Relaxed surfaces of SrAlSi (P-6m2)

Miller indices refer to the conventional cell with roughly a = 4.2 Å, c = 4.7 Å. A slab's termination, or an adsorbate's site, needn't be the most stable one. Unless it was free, the lattice is the bulk crystal's, which may come from another functional.

A (10-11) slab (5 Al, 5 Si and 5 Sr atoms), relaxed in r2SCAN with the first 3 atoms held:
15
Lattice="4.2567 0 0 2.1283 6.0232 0 0 0 28.033" pbc="T T F"
Al 4.257 2.642 13.531
Sr 2.128 5.278 14.017
Si 2.128 1.89 14.502
Al 2.128 1.44 7.774
Sr 4.257 3.934 8.06
Si 4.257 0.455 8.693
Al 2.128 4.877 10.579
Sr 2.128 1.505 11.1
Si 4.257 4.156 11.603
Al 2.128 0.37 16.439
Sr 4.257 3.023 16.91
Si 2.128 5.683 17.444
Al 2.128 4.072 19.344
Sr 2.128 0.756 19.98
Si 4.257 3.222 20.195

A (0001) slab (3 Al, 3 Si and 3 Sr atoms), relaxed in r2SCAN with the first 3 atoms held:
9
Lattice="4.2567 0 0 -2.1283 3.6864 0 0 0 27.3084" pbc="T T F"
Sr 0 0 12.463
Si 2.128 1.229 14.845
Al 0 2.458 14.845
Sr 0 0 7.688
Al 0 2.458 9.892
Si 2.128 1.229 10.231
Sr 0 0 17.345
Si 2.128 1.229 19.561
Al 0 2.458 19.853

A (11-22) slab (20 Al, 20 Si and 20 Sr atoms), relaxed in r2SCAN:
60
Lattice="6.3882 0 0 0 14.7455 0 0 0 31.27" pbc="T T F"
Sr 5.092 11.053 7.711
Si 1.975 9.869 7.903
Al 2.032 12.305 7.888
Sr 3.561 7.352 9.119
Sr 3.671 0.084 9.151
Al 0.597 1.252 9.341
Al 0.439 8.581 9.319
Si 0.365 13.528 9.319
Si 0.506 6.154 9.367
Sr 2.169 3.739 10.724
Al 5.426 4.928 10.847
Si 5.375 2.436 10.859
Si 5.313 9.819 10.873
Sr 2.13 11.076 10.929
Al 5.323 12.296 10.886
Al 3.89 1.248 12.422
Si 3.921 6.102 12.444
Sr 0.714 7.369 12.471
Al 3.918 8.568 12.453
Si 3.921 13.528 12.495
Sr 0.705 14.736 12.453
Sr 5.682 3.664 14.019
Al 2.477 4.895 14.023
Sr 5.679 11.041 14.029
Al 2.471 12.284 14.038
Si 2.495 2.446 14.051
Si 2.506 9.812 14.055
Sr 4.267 0.001 15.635
Al 1.073 1.226 15.635
Si 1.073 6.122 15.635
Sr 4.267 7.342 15.635
Al 1.073 8.583 15.635
Si 1.073 13.513 15.635
Si 6.04 2.446 17.219
Al 6.057 4.895 17.247
Si 6.029 9.812 17.215
Sr 2.856 11.041 17.241
Al 6.064 12.284 17.232
Sr 2.853 3.664 17.251
Al 4.645 1.248 18.848
Si 4.613 6.102 18.826
Sr 1.433 7.369 18.799
Al 4.617 8.568 18.817
Si 4.614 13.528 18.775
Sr 1.441 14.736 18.817
Sr 0.016 11.076 20.341
Si 3.16 2.436 20.411
Al 3.109 4.928 20.423
Si 3.222 9.819 20.397
Al 3.211 12.296 20.384
Sr 6.365 3.739 20.546
Al 1.549 1.252 21.929
Si 1.64 6.154 21.903
Al 1.707 8.581 21.951
Si 1.781 13.528 21.951
Sr 4.863 0.084 22.119
Sr 4.974 7.352 22.151
Si 0.171 9.869 23.367
Al 0.114 12.305 23.382
Sr 3.443 11.053 23.559

A (10-12) slab (8 Al, 8 Si and 8 Sr atoms), relaxed in r2SCAN with the first 10 atoms held:
24
Lattice="4.2567 0 0 0 8.7777 0 0 0 30.7371" pbc="T T F"
Al 0 5.942 12.368
Si 2.128 4.91 13.035
Sr 2.128 8.266 13.701
Al 2.128 2.845 14.368
Si 0 1.813 15.035
Sr 0 5.17 15.702
Al 0 8.527 16.369
Si 2.128 7.494 17.036
Sr 2.128 2.074 17.702
Al 2.128 5.43 18.369
Sr 0 0.173 7.832
Al 0 3.59 8.463
Si 2.128 2.368 9.035
Sr 2.128 5.7 9.709
Al 2.128 0.178 10.244
Si 0 8.04 11.116
Sr 0 2.55 11.671
Si 0 4.428 19.063
Sr 0 7.838 19.701
Al 0 2.38 20.408
Si 2.128 1.376 21.028
Sr 2.128 4.712 21.932
Al 2.128 8.067 22.396
Si 0 6.862 22.725
